Relaxed point defects in ZnSn3O7 (P63)

Each is one defect in a periodic cell, named by the atoms that it adds and removes. Nearby atoms may have rearranged, and its site needn't be the most stable one. Unless it was free, the lattice is the bulk crystal's, which may come from another functional.

O in place of one Zn atom (O43Sn18Zn5, charge -3, atomic moments summing to 0.9 μB), loosely relaxed in r2SCAN:
66
Lattice="7.9489 0 -4.7888 -3.9745 6.884 -4.7888 3.9745 6.884 4.7888" pbc="T T T"
O 4.498 5.193 -7.406
O 2.066 7.238 -7.299
O 5.545 8.113 -6.96
Zn 3.927 6.971 -6.925
Sn 6.122 4.825 -6.26
Sn 1.088 5.98 -6.157
Sn 4.667 9.769 -6.214
O 7.082 1.749 -5.678
O 3.443 8.492 -5.072
O 2.806 5.564 -5.026
O -2.155 6.411 -5.04
O 6.691 12.452 -5.038
O 5.149 3.614 -4.919
O 5.699 6.395 -4.948
O 0.575 7.48 -4.857
O 6.156 9.522 -4.81
Zn 3.982 6.846 -4.049
Sn 5.94 1.954 -3.862
Sn 3.346 3.967 -3.9
Sn 6.799 7.725 -3.899
Sn 1.821 8.882 -3.901
O 7.953 1.34 -3.788
Sn -1.211 7.702 -3.809
Sn 7.258 10.941 -3.828
O 4.03 2.264 -2.969
O 0.007 9.187 -2.964
O 7.965 9.17 -2.95
O -1.083 3.353 -2.757
O 2.338 7.24 -2.658
O 1.781 4.287 -2.588
O 9.651 4.281 -2.582
O 4.466 5.248 -2.632
O -0.598 6.178 -2.556
O 5.112 8.076 -2.646
O 2.851 10.059 -2.56
O 3.346 13.03 -2.577
O 6.822 3.257 -2.493
O 7.324 6.264 -2.533
O 5.712 11.158 -2.491
Sn 0.702 2.855 -1.611
Sn 6.109 4.869 -1.477
Sn 1.152 6.031 -1.506
Sn 9.122 6.053 -1.531
Sn 4.675 9.698 -1.488
Sn 2.102 11.702 -1.53
Zn 3.963 6.853 -1.409
O 0.037 4.537 -0.584
O 7.947 4.622 -0.541
O 3.929 11.379 -0.54
O 2.797 5.618 -0.265
O 2.201 2.541 -0.165
O 5.077 3.64 -0.171
O 5.615 6.472 -0.206
O 8.609 7.513 -0.174
O 0.586 7.564 -0.243
O 3.506 8.472 -0.23
O 6.246 9.415 -0.177
O 1.057 10.521 -0.207
Sn 3.26 3.999 0.884
Sn 6.868 7.67 0.903
Sn 1.831 8.925 0.862
Zn 3.997 6.893 1.265
O 2.199 7.219 1.973
O 5.26 8.113 2.14
O 4.422 5.183 2.151
Zn 4.004 6.936 4.283

O in place of one Zn atom (O43Sn18Zn5, charge +1, atomic moments summing to 0.9 μB), loosely relaxed in r2SCAN:
66
Lattice="7.9489 0 -4.7888 -3.9745 6.884 -4.7888 3.9745 6.884 4.7888" pbc="T T T"
O 4.197 7.808 -8.716
O 5.109 8.27 -7.596
O 4.56 5.231 -7.427
O 2.193 7.252 -7.355
Zn 3.907 6.819 -6.506
Sn 1.119 5.956 -6.286
Sn 6.134 4.82 -6.219
Sn 4.611 9.851 -6.138
O -2.169 6.364 -5.153
O 2.849 5.611 -5.097
O 5.629 6.558 -5.122
O 3.49 8.469 -5.089
O 0.666 7.475 -4.992
O 6.22 9.486 -4.958
O 6.738 12.565 -5.027
O 5.127 3.616 -4.865
O 7.53 1.891 -4.77
Sn -1.086 7.613 -4.001
Sn 3.291 4.013 -3.92
Zn 3.994 6.862 -3.937
Sn 6.81 7.737 -3.891
Sn 1.828 8.886 -3.932
Sn 7.314 10.975 -3.882
Sn 5.7 1.999 -3.685
O -0.033 9.1 -2.996
O 7.949 9.2 -2.951
O 3.852 2.296 -2.871
O 4.462 5.268 -2.658
O 2.321 7.252 -2.68
O 5.13 8.085 -2.665
O 1.749 4.376 -2.628
O -0.645 6.248 -2.552
O 2.895 10.023 -2.607
O 5.736 11.147 -2.568
O 3.326 13.053 -2.585
O -1.091 3.166 -2.47
O 6.798 3.216 -2.454
O 9.632 4.297 -2.53
O 7.306 6.258 -2.538
Sn 0.798 2.928 -1.609
Sn 2.149 11.596 -1.564
Sn 6.074 4.879 -1.467
Sn 1.127 6.092 -1.495
Sn 9.064 6.09 -1.471
Zn 3.93 6.868 -1.45
Sn 4.699 9.692 -1.504
O 0.054 4.586 -0.578
O 3.975 11.385 -0.578
O 7.899 4.674 -0.482
O 2.234 2.517 -0.21
O 2.785 5.617 -0.223
O 5.568 6.493 -0.219
O 3.482 8.476 -0.222
O 1.13 10.509 -0.166
O 5.065 3.652 -0.14
O 0.65 7.524 -0.115
O 8.555 7.564 -0.106
O 6.193 9.428 -0.13
Sn 3.223 3.958 0.916
Sn 6.759 7.687 0.919
Sn 1.85 8.919 0.94
Zn 3.916 6.828 1.031
O 4.424 5.184 2.178
O 5.094 8.048 2.231
O 2.371 7.309 2.277
Zn 4.053 6.743 3.577

O in place of one Sn atom (O43Sn17Zn6, charge -2), loosely relaxed in r2SCAN:
66
Lattice="7.9489 0 -4.7888 -3.9745 6.884 -4.7888 3.9745 6.884 4.7888" pbc="T T T"
O 4.473 5.126 -7.403
O 2.158 7.237 -7.378
O 5.087 8.233 -7.325
Zn 3.938 6.862 -6.775
Sn 1.102 5.959 -6.26
Sn 5.978 4.73 -6.181
Sn 4.595 9.764 -6.209
O 2.799 5.555 -5.07
O -2.394 6.345 -5.073
O 5.619 6.478 -5.115
O 7.432 1.722 -5.044
O 0.65 7.493 -4.952
O 3.377 8.538 -5
O 6.58 12.445 -5.014
O 5.043 3.559 -4.881
O 6.155 9.467 -4.9
Zn -1.95 7.951 -4.189
Zn 3.89 6.874 -4.045
Sn 3.246 3.967 -3.872
Sn 6.742 7.712 -3.905
Sn 7.239 10.925 -3.891
Sn 5.819 1.931 -3.836
Sn 1.759 8.939 -3.822
O -0.258 7.207 -3.365
O 7.902 9.146 -2.956
O 3.941 2.256 -2.928
O 0.073 9.366 -2.813
O 4.423 5.263 -2.679
O -0.419 6.046 -2.735
O 5.084 8.104 -2.661
O -1.173 3.238 -2.576
O 1.709 4.311 -2.57
O 9.576 4.315 -2.57
O 7.246 6.225 -2.576
O 2.325 7.243 -2.617
O 3.331 13.062 -2.568
O 6.766 3.21 -2.549
O 2.851 10.109 -2.528
O 5.694 11.14 -2.537
Sn 0.62 2.878 -1.55
Sn 6.041 4.818 -1.495
Sn 9.009 6.03 -1.504
Sn 4.631 9.726 -1.477
Sn 2.074 11.721 -1.486
Sn 1.254 6.005 -1.399
Zn 4.002 6.889 -1.444
O -0.085 4.64 -0.615
O 7.851 4.596 -0.535
O 3.941 11.427 -0.519
O 2.156 2.774 -0.246
O 5.032 3.652 -0.177
O 2.84 5.661 -0.183
O 5.593 6.483 -0.231
O 0.571 7.493 -0.179
O 8.525 7.522 -0.17
O 3.452 8.485 -0.211
O 6.174 9.42 -0.153
O 1.066 10.484 -0.165
Sn 6.783 7.678 0.933
Sn 1.783 8.891 0.903
Sn 3.24 3.994 0.969
Zn 3.952 6.896 1.148
O 4.385 5.266 2.185
O 2.253 7.298 2.194
O 5.144 8.133 2.171
Zn 3.85 6.826 3.825

O in place of one Sn atom (O43Sn17Zn6, charge -4), loosely relaxed in r2SCAN:
66
Lattice="7.9489 0 -4.7888 -3.9745 6.884 -4.7888 3.9745 6.884 4.7888" pbc="T T T"
Zn 4.332 6.819 -7.859
O 5.118 8.461 -7.623
O 2.361 7.201 -7.479
O 4.337 5.004 -7.333
Sn 1.193 6.071 -6.252
Sn 4.583 9.723 -6.258
Sn 5.95 4.783 -6.129
O 7.364 1.711 -5.085
O 0.705 7.644 -5.105
O 2.725 5.492 -4.996
O 3.402 8.66 -4.96
O 6.659 12.47 -5.026
O 5.027 3.55 -4.856
O -2.383 6.429 -4.928
O 6.159 9.431 -4.937
O 5.541 6.402 -4.822
Zn 3.792 6.917 -4.256
Zn -1.149 7.846 -4.19
Sn 6.732 7.688 -3.873
Sn 7.172 10.882 -3.889
Sn 5.818 1.924 -3.813
Sn 3.253 3.969 -3.804
Sn 1.737 8.933 -3.849
O -0.148 6.215 -3.026
O -0.045 9.199 -2.955
O 3.944 2.232 -2.907
O 7.881 9.13 -2.945
O 2.377 7.274 -2.662
O 9.594 4.352 -2.555
O 4.414 5.21 -2.584
O 5.12 8.173 -2.601
O 5.622 11.174 -2.57
O 6.735 3.239 -2.536
O -1.182 3.262 -2.549
O 1.713 4.279 -2.534
O 7.267 6.238 -2.506
O 2.779 10.123 -2.475
O 3.328 13.111 -2.527
O -1.321 6.494 -2.167
Sn 0.629 2.886 -1.476
Sn 6.053 4.835 -1.454
Sn 9.041 6.035 -1.471
Sn 1.172 6.055 -1.491
Zn 3.999 6.898 -1.541
Sn 4.609 9.769 -1.462
Sn 2.091 11.776 -1.419
O -0.06 4.642 -0.586
O 7.887 4.585 -0.538
O 3.956 11.481 -0.541
O 2.239 2.704 -0.302
O 2.79 5.675 -0.216
O 5.573 6.505 -0.215
O 3.433 8.5 -0.203
O 1.046 10.504 -0.151
O 5.044 3.726 -0.101
O 0.584 7.506 -0.149
O 8.507 7.509 -0.138
O 6.155 9.433 -0.106
Sn 3.198 3.98 0.945
Sn 1.778 8.916 0.935
Sn 6.751 7.693 0.953
Zn 3.912 6.864 1.059
O 4.39 5.27 2.219
O 2.256 7.297 2.198
O 5.085 8.101 2.198
Zn 3.92 6.878 3.697

O in place of one Sn atom (O43Sn17Zn6, charge -6), loosely relaxed in r2SCAN:
66
Lattice="7.9489 0 -4.7888 -3.9745 6.884 -4.7888 3.9745 6.884 4.7888" pbc="T T T"
O 2.106 7.167 -7.53
O 4.996 8.194 -7.439
O 4.414 5.15 -7.324
Zn 3.851 6.888 -6.752
Sn 6.069 4.832 -6.255
Sn 1.059 5.987 -6.254
Sn 4.581 9.674 -6.236
O 7.376 1.639 -5.109
O 2.795 5.551 -5.056
O 3.306 8.448 -5.105
O 5.581 6.474 -5.018
O 0.668 7.423 -4.998
O 6.586 12.429 -5.021
O 5.059 3.594 -4.934
O 6.13 9.464 -4.868
Zn 3.864 6.901 -4.029
Zn -1.33 7.383 -4.011
Sn 5.799 1.921 -3.911
Sn 3.232 3.96 -3.901
Sn 6.739 7.684 -3.892
Sn 1.627 8.873 -3.769
Sn 7.235 10.94 -3.838
O -0.402 8.778 -3.255
O 3.921 2.236 -2.997
O 7.831 9.125 -2.903
O 3.243 10.022 -2.883
O 1.631 4.312 -2.668
O 4.399 5.206 -2.667
O 3.319 13.002 -2.688
O 6.722 3.186 -2.576
O 7.259 6.161 -2.59
O 2.272 7.217 -2.618
O 5.108 7.971 -2.629
O -1.155 3.184 -2.527
O 9.585 4.258 -2.533
O -0.684 6.095 -2.511
O 5.748 11.165 -2.489
O 0.938 10.168 -2.288
Sn 2.05 11.625 -1.652
Sn 4.659 9.679 -1.556
Sn 0.644 2.849 -1.5
Sn 6.023 4.779 -1.499
Sn 1.056 6.008 -1.493
Sn 9.024 5.988 -1.516
Zn 3.881 6.786 -1.431
O 7.85 4.548 -0.582
O 3.892 11.358 -0.626
O -0.067 4.559 -0.497
O 1.701 13.186 -0.423
O 2.193 2.782 -0.338
O 5.569 6.451 -0.286
O 3.384 8.501 -0.255
O 5.009 3.639 -0.171
O 2.708 5.637 -0.234
O 0.545 7.543 -0.172
O 8.464 7.502 -0.23
O 6.178 9.394 -0.212
O 1.124 10.621 0.117
Sn 6.73 7.653 0.898
Sn 1.741 8.925 0.944
Sn 3.256 3.856 1.049
Zn 3.798 6.978 1.069
O 5.112 8.168 2.074
O 4.211 5.517 2.162
O 2.122 7.322 2.169
Zn 3.94 6.78 3.836

O in place of one Sn atom (O43Sn17Zn6, charge -1, atomic moments summing to 0.9 μB), loosely relaxed in r2SCAN:
66
Lattice="7.9489 0 -4.7888 -3.9745 6.884 -4.7888 3.9745 6.884 4.7888" pbc="T T T"
O 4.49 5.14 -7.416
O 2.138 7.27 -7.305
O 5.108 8.184 -7.207
Zn 3.907 6.827 -6.684
Sn 1.108 5.915 -6.284
Sn 5.986 4.752 -6.19
Sn 4.603 9.762 -6.171
O 2.814 5.583 -5.079
O -2.495 6.338 -5.089
O 5.633 6.467 -5.083
O 7.503 1.72 -5.01
O 3.37 8.531 -4.982
O 6.571 12.452 -5.001
O 5.073 3.563 -4.881
O 6.163 9.469 -4.876
O 0.647 7.402 -4.732
Zn -2.385 7.996 -4.205
Zn 3.923 6.882 -4.012
Sn 3.278 3.972 -3.877
Sn 6.765 7.712 -3.895
Sn 7.263 10.926 -3.896
Sn 5.833 1.932 -3.828
Sn 1.834 9.005 -3.777
O -0.422 7.261 -3.741
O 3.957 2.267 -2.918
O -0.327 6.169 -2.894
O 7.924 9.146 -2.947
O 0.07 9.289 -2.787
O 4.43 5.264 -2.667
O -1.167 3.24 -2.58
O 1.734 4.341 -2.592
O 9.579 4.293 -2.559
O 7.255 6.215 -2.562
O 2.353 7.301 -2.617
O 5.098 8.103 -2.648
O 6.784 3.207 -2.531
O 2.879 10.15 -2.5
O 5.708 11.121 -2.532
O 3.325 13.088 -2.52
Sn 0.642 2.905 -1.615
Sn 6.037 4.809 -1.491
Sn 9.003 6.025 -1.493
Sn 1.249 6.062 -1.453
Sn 4.654 9.713 -1.452
Sn 2.073 11.735 -1.452
Zn 4.017 6.88 -1.439
O -0.066 4.687 -0.698
O 7.843 4.591 -0.518
O 3.95 11.426 -0.508
O 2.15 2.74 -0.263
O 5.021 3.629 -0.155
O 2.826 5.651 -0.207
O 5.611 6.47 -0.213
O 0.591 7.496 -0.17
O 8.542 7.521 -0.153
O 3.467 8.476 -0.206
O 1.074 10.462 -0.18
O 6.193 9.426 -0.139
Sn 3.203 3.967 0.937
Sn 6.799 7.692 0.944
Sn 1.794 8.88 0.907
Zn 3.974 6.846 1.101
O 4.38 5.19 2.165
O 2.283 7.275 2.209
O 5.131 8.114 2.158
Zn 3.787 6.812 3.682

O in place of one Sn atom (O43Sn17Zn6, charge -3, atomic moments summing to 0.9 μB), loosely relaxed in r2SCAN:
66
Lattice="7.9489 0 -4.7888 -3.9745 6.884 -4.7888 3.9745 6.884 4.7888" pbc="T T T"
Zn 4.229 6.835 -8.053
O 2.352 7.217 -7.478
O 5.237 8.324 -7.526
O 4.358 5.052 -7.371
Sn 1.212 6.053 -6.265
Sn 4.599 9.696 -6.24
Sn 5.89 4.796 -6.117
O 0.72 7.604 -5.083
O 7.408 1.7 -5.013
O 2.743 5.485 -5.002
O 3.407 8.639 -4.964
O 6.685 12.485 -5.015
O -2.39 6.45 -4.948
O 6.169 9.415 -4.932
O 5.004 3.546 -4.848
O 5.559 6.397 -4.824
Zn -1.131 7.882 -4.366
Zn 3.803 6.906 -4.247
Sn 7.18 10.872 -3.895
Sn 5.788 1.931 -3.813
Sn 3.228 3.967 -3.788
Sn 6.74 7.684 -3.844
Sn 1.753 8.929 -3.845
O -0.235 6.26 -3
O -0.05 9.173 -2.99
O 3.925 2.236 -2.887
O 7.89 9.137 -2.932
O 4.417 5.198 -2.583
O 2.366 7.263 -2.65
O 5.113 8.163 -2.604
O 5.636 11.165 -2.569
O 6.78 3.213 -2.545
O -1.216 3.274 -2.522
O 1.66 4.322 -2.541
O 9.603 4.314 -2.537
O 7.28 6.224 -2.5
O 2.785 10.121 -2.477
O 3.328 13.118 -2.513
O -1.283 6.61 -2.107
Sn 0.589 2.908 -1.479
Sn 6.067 4.816 -1.462
Sn 9.047 6.021 -1.454
Sn 1.196 6.075 -1.455
Zn 4.012 6.884 -1.542
Sn 4.61 9.764 -1.457
Sn 2.1 11.773 -1.419
O -0.108 4.692 -0.619
O 7.896 4.565 -0.529
O 3.962 11.484 -0.535
O 2.186 2.744 -0.285
O 2.797 5.665 -0.202
O 5.578 6.494 -0.217
O 3.43 8.498 -0.2
O 1.052 10.508 -0.151
O 5.047 3.706 -0.114
O 0.587 7.511 -0.133
O 8.503 7.506 -0.133
O 6.142 9.431 -0.094
Sn 1.781 8.918 0.938
Sn 3.216 3.981 0.957
Zn 3.914 6.871 1.038
Sn 6.745 7.693 0.956
O 4.401 5.269 2.209
O 2.262 7.293 2.213
O 5.07 8.118 2.208
Zn 3.918 6.892 3.617

O in place of one Sn atom (O43Sn17Zn6, charge +1, atomic moments summing to 0.9 μB), loosely relaxed in r2SCAN:
66
Lattice="7.9489 0 -4.7888 -3.9745 6.884 -4.7888 3.9745 6.884 4.7888" pbc="T T T"
O 4.547 5.219 -7.504
O 2.155 7.254 -7.29
O 5.134 8.192 -7.189
Zn 3.921 6.844 -6.625
Sn 1.13 5.881 -6.295
Sn 5.946 4.729 -6.17
Sn 4.599 9.778 -6.15
O 2.826 5.565 -5.092
O -2.46 6.406 -5.099
O 5.61 6.469 -5.1
O 7.514 1.704 -4.998
O 3.38 8.508 -4.995
O 6.589 12.464 -5.012
O 5.051 3.537 -4.876
O 6.169 9.465 -4.881
O 0.629 7.405 -4.733
Zn -2.478 8.061 -4.186
Zn 3.919 6.863 -3.994
Sn 3.269 3.966 -3.857
Sn 6.76 7.706 -3.899
Sn 7.256 10.931 -3.903
Sn 5.827 1.917 -3.808
O -0.417 7.293 -3.78
Sn 1.854 9.01 -3.797
O -0.329 6.249 -2.966
O 7.93 9.162 -2.962
O 3.948 2.252 -2.9
O 0.092 9.28 -2.811
O 4.425 5.26 -2.662
O -1.187 3.245 -2.582
O 9.591 4.285 -2.55
O 1.718 4.352 -2.591
O 7.246 6.214 -2.571
O 2.341 7.282 -2.621
O 5.1 8.089 -2.648
O 6.794 3.192 -2.532
O 2.922 10.121 -2.523
O 5.724 11.103 -2.536
O 3.302 13.105 -2.462
Sn 0.616 2.925 -1.632
Sn 6.042 4.804 -1.497
Sn 8.982 6.021 -1.496
Sn 2.101 11.673 -1.504
Sn 1.266 6.051 -1.419
Zn 4.023 6.872 -1.447
Sn 4.68 9.693 -1.446
O -0.091 4.71 -0.719
O 7.838 4.602 -0.501
O 3.943 11.416 -0.512
O 2.128 2.736 -0.264
O 5.025 3.636 -0.154
O 2.843 5.639 -0.188
O 5.601 6.469 -0.202
O 0.591 7.507 -0.175
O 3.468 8.459 -0.2
O 1.094 10.511 -0.175
O 8.544 7.504 -0.132
O 6.173 9.413 -0.097
Sn 3.214 3.952 0.949
Sn 1.795 8.888 0.9
Sn 6.795 7.681 0.95
Zn 3.976 6.853 1.077
O 4.393 5.209 2.19
O 2.284 7.267 2.208
O 5.119 8.069 2.224
Zn 3.752 6.822 3.632

Zn in place of one O atom (O41Sn18Zn7, charge +2), loosely relaxed in r2SCAN:
66
Lattice="7.9489 0 -4.7888 -3.9745 6.884 -4.7888 3.9745 6.884 4.7888" pbc="T T T"
Zn 3.925 6.873 -8.641
O 4.456 5.303 -7.433
O 2.315 7.265 -7.448
Sn 4.627 9.614 -6.501
Sn 1.131 6.027 -6.321
Zn 3.98 6.99 -6.27
Sn 6.068 4.879 -6.228
O 2.789 5.633 -5.078
O -2.4 6.433 -5.066
O 5.596 6.559 -5.059
O 7.456 1.601 -5.008
O 5.025 3.651 -4.985
O 0.642 7.542 -5.032
O 3.478 8.497 -5
O 6.277 9.44 -4.958
O 6.768 12.481 -5.007
Sn -1.12 7.628 -4.092
Sn 1.853 8.948 -3.97
Sn 5.742 2.016 -3.934
Sn 3.229 3.994 -3.913
Zn 3.892 6.844 -3.855
Sn 7.194 10.916 -3.753
Sn 6.728 7.683 -3.742
O -0.048 9.148 -3.079
O 3.918 2.273 -2.982
O 7.925 9.17 -2.89
O 4.416 5.256 -2.67
O 2.23 7.3 -2.652
O 6.727 3.212 -2.627
O 1.694 4.291 -2.569
O 9.714 4.289 -2.59
O 7.306 6.179 -2.55
O 5.061 8.132 -2.614
O 3.319 13.117 -2.566
O -1.147 3.263 -2.521
O -0.714 6.343 -2.546
O 2.777 10.072 -2.525
O 5.619 11.155 -2.536
Sn 2.116 11.736 -1.553
Sn 0.652 2.854 -1.511
Sn 6.071 4.803 -1.526
Sn 1.096 6.031 -1.543
Sn 9.062 5.955 -1.459
Zn 3.922 6.878 -1.465
Sn 4.582 9.74 -1.43
Zn -0.051 9.165 -1.245
O 7.93 4.439 -0.646
O -0.026 4.61 -0.572
O 3.909 11.497 -0.548
O 2.739 5.682 -0.289
O 5.594 6.459 -0.268
O 2.166 2.525 -0.152
O 5.01 3.647 -0.2
O 8.543 7.476 -0.176
O 0.543 7.592 -0.195
O 3.406 8.497 -0.208
O 6.151 9.436 -0.167
O 1.04 10.461 -0.204
Sn 3.207 4.041 0.793
Zn 3.967 6.864 0.93
Sn 6.769 7.694 0.874
Sn 1.841 8.898 1.042
O 4.414 5.201 2.125
O 5.094 8.094 2.149
O 2.27 7.218 2.162
Zn 3.907 6.845 3.314

Zn in place of one O atom (O41Sn18Zn7, charge +4), loosely relaxed in r2SCAN:
66
Lattice="7.9489 0 -4.7888 -3.9745 6.884 -4.7888 3.9745 6.884 4.7888" pbc="T T T"
Zn 3.9 6.813 -8.686
O 4.466 5.302 -7.454
O 2.376 7.262 -7.451
Sn 1.131 5.982 -6.388
Sn 6.083 4.867 -6.249
Zn 3.872 6.816 -6.21
Sn 4.551 9.908 -6.124
O 2.757 5.606 -5.062
O -2.401 6.407 -5.067
O 5.573 6.582 -5.124
O 0.746 7.554 -5.13
O 3.542 8.491 -5.082
O 6.252 9.414 -5.057
O 6.746 12.461 -5.037
O 7.476 1.595 -4.948
O 5.069 3.691 -4.93
Sn -1.007 7.556 -4.234
Sn 1.869 8.943 -4.001
Sn 5.78 2.065 -3.877
Sn 3.234 3.982 -3.893
Zn 3.913 6.825 -3.827
Sn 6.73 7.651 -3.772
Sn 7.218 10.906 -3.797
O -0.059 9.096 -3.12
O 7.901 9.162 -2.95
O 3.946 2.289 -2.942
O 2.229 7.3 -2.693
O 5.061 8.125 -2.659
O 1.693 4.276 -2.563
O 4.401 5.266 -2.65
O 7.298 6.173 -2.552
O -0.725 6.369 -2.59
O 2.803 10.052 -2.576
O 5.633 11.127 -2.591
O 3.307 13.134 -2.563
O -1.157 3.243 -2.518
O 6.823 3.213 -2.494
O 9.649 4.232 -2.513
Sn 1.098 6.015 -1.568
Sn 2.113 11.707 -1.599
Sn 0.647 2.847 -1.5
Sn 6.021 4.871 -1.484
Sn 9.041 6.073 -1.444
Zn 3.875 6.9 -1.446
Sn 4.607 9.72 -1.439
Zn 0.001 9.113 -1.289
O -0.03 4.615 -0.58
O 3.907 11.484 -0.591
O 7.855 4.679 -0.453
O 2.716 5.654 -0.264
O 5.574 6.514 -0.266
O 5.008 3.649 -0.187
O 0.537 7.569 -0.213
O 3.405 8.495 -0.227
O 6.168 9.442 -0.169
O 1.028 10.445 -0.238
O 2.132 2.466 -0.1
O 8.566 7.552 -0.145
Sn 3.166 4.008 0.815
Zn 3.97 6.843 0.933
Sn 6.779 7.725 0.884
Sn 1.846 8.896 1.021
O 4.382 5.171 2.124
O 2.275 7.227 2.155
O 5.09 8.092 2.161
Zn 3.917 6.844 3.303

Zn in place of one O atom (O41Sn18Zn7, charge +3, atomic moments summing to 0.7 μB), loosely relaxed in r2SCAN:
66
Lattice="7.9489 0 -4.7888 -3.9745 6.884 -4.7888 3.9745 6.884 4.7888" pbc="T T T"
Zn 3.919 6.855 -8.654
O 2.341 7.264 -7.451
O 4.461 5.306 -7.444
Sn 1.127 6.002 -6.359
Sn 4.591 9.735 -6.33
Sn 6.075 4.878 -6.238
Zn 3.904 6.888 -6.229
O 2.772 5.625 -5.072
O -2.4 6.42 -5.064
O 5.585 6.574 -5.093
O 0.696 7.549 -5.086
O 7.467 1.602 -4.976
O 5.045 3.672 -4.959
O 3.506 8.494 -5.037
O 6.266 9.43 -5.006
O 6.762 12.478 -5.017
Sn -1.057 7.59 -4.167
Sn 1.865 8.946 -3.985
Sn 5.761 2.041 -3.908
Sn 3.232 3.995 -3.905
Zn 3.912 6.841 -3.833
Sn 6.732 7.667 -3.758
Sn 7.206 10.912 -3.778
O -0.052 9.119 -3.101
O 3.929 2.282 -2.967
O 7.912 9.167 -2.921
O 4.41 5.263 -2.659
O 2.231 7.299 -2.673
O 6.762 3.213 -2.563
O 1.693 4.284 -2.567
O 9.688 4.265 -2.552
O -0.718 6.357 -2.571
O 5.064 8.13 -2.634
O 5.628 11.141 -2.563
O 3.31 13.123 -2.567
O -1.154 3.254 -2.519
O 7.305 6.177 -2.549
O 2.79 10.062 -2.548
Sn 1.097 6.023 -1.556
Sn 2.111 11.719 -1.575
Sn 0.649 2.853 -1.505
Sn 6.048 4.837 -1.505
Zn 3.897 6.892 -1.451
Sn 9.056 6.006 -1.449
Sn 4.594 9.733 -1.434
Zn -0.029 9.137 -1.269
O 7.901 4.534 -0.561
O -0.028 4.614 -0.577
O 3.905 11.493 -0.569
O 2.728 5.668 -0.276
O 5.584 6.483 -0.266
O 5.007 3.649 -0.191
O 8.553 7.509 -0.16
O 0.543 7.581 -0.204
O 3.407 8.496 -0.217
O 6.16 9.441 -0.168
O 1.034 10.451 -0.224
O 2.149 2.494 -0.128
Sn 3.184 4.023 0.805
Zn 3.97 6.849 0.936
Sn 6.771 7.71 0.877
Sn 1.842 8.897 1.032
O 4.397 5.187 2.126
O 2.272 7.224 2.161
O 5.091 8.094 2.156
Zn 3.913 6.851 3.314

Zn in place of one Sn atom (O42Sn17Zn7, charge -2), loosely relaxed in r2SCAN:
66
Lattice="7.9489 0 -4.7888 -3.9745 6.884 -4.7888 3.9745 6.884 4.7888" pbc="T T T"
Zn 4.206 6.958 -8.624
O 2.325 7.255 -7.464
O 4.469 5.26 -7.416
O 5.118 8.136 -7.33
Sn 6.137 4.869 -6.285
Sn 1.12 6.086 -6.268
Sn 4.67 9.75 -6.267
Zn 3.949 6.91 -6.236
O -2.313 6.469 -5.112
O 7.454 1.621 -5.037
O 2.828 5.64 -5.038
O 5.624 6.493 -4.986
O 0.68 7.542 -4.976
O 3.465 8.54 -4.989
O 6.773 12.543 -5.022
O 5.103 3.663 -4.948
O 6.199 9.488 -4.901
Sn 5.823 2.017 -3.887
Sn 3.287 4.012 -3.896
Zn -1.066 7.669 -3.905
Sn 6.808 7.733 -3.88
Sn 1.765 8.915 -3.885
Sn 7.256 10.932 -3.867
Zn 3.957 6.911 -3.837
O 3.976 2.293 -2.962
O 0.012 9.204 -2.932
O 7.947 9.191 -2.931
O 6.821 3.228 -2.554
O 1.737 4.311 -2.581
O 4.46 5.259 -2.641
O 2.323 7.27 -2.619
O 5.141 8.125 -2.617
O 3.353 13.1 -2.602
O -1.105 3.21 -2.536
O 9.668 4.32 -2.538
O -0.638 6.212 -2.518
O 7.319 6.246 -2.542
O 2.852 10.106 -2.548
O 5.716 11.209 -2.537
Sn 0.721 2.864 -1.478
Sn 6.106 4.844 -1.492
Sn 9.09 6.047 -1.479
Sn 1.103 6.059 -1.508
Sn 4.655 9.769 -1.497
Sn 2.119 11.735 -1.493
Zn 3.95 6.873 -1.43
O 3.971 11.473 -0.562
O 0.01 4.572 -0.528
O 7.939 4.591 -0.549
O 5.623 6.501 -0.254
O 2.21 2.578 -0.183
O 5.079 3.679 -0.185
O 2.783 5.629 -0.244
O 8.559 7.542 -0.173
O 3.48 8.511 -0.238
O 6.209 9.463 -0.173
O 0.633 7.535 -0.127
O 1.108 10.538 -0.138
Sn 3.237 3.936 0.891
Sn 6.796 7.719 0.903
Sn 1.84 8.929 0.92
Zn 3.948 6.829 0.961
O 4.439 5.233 2.126
O 5.12 8.125 2.11
O 2.313 7.277 2.164
Zn 3.986 6.867 3.364
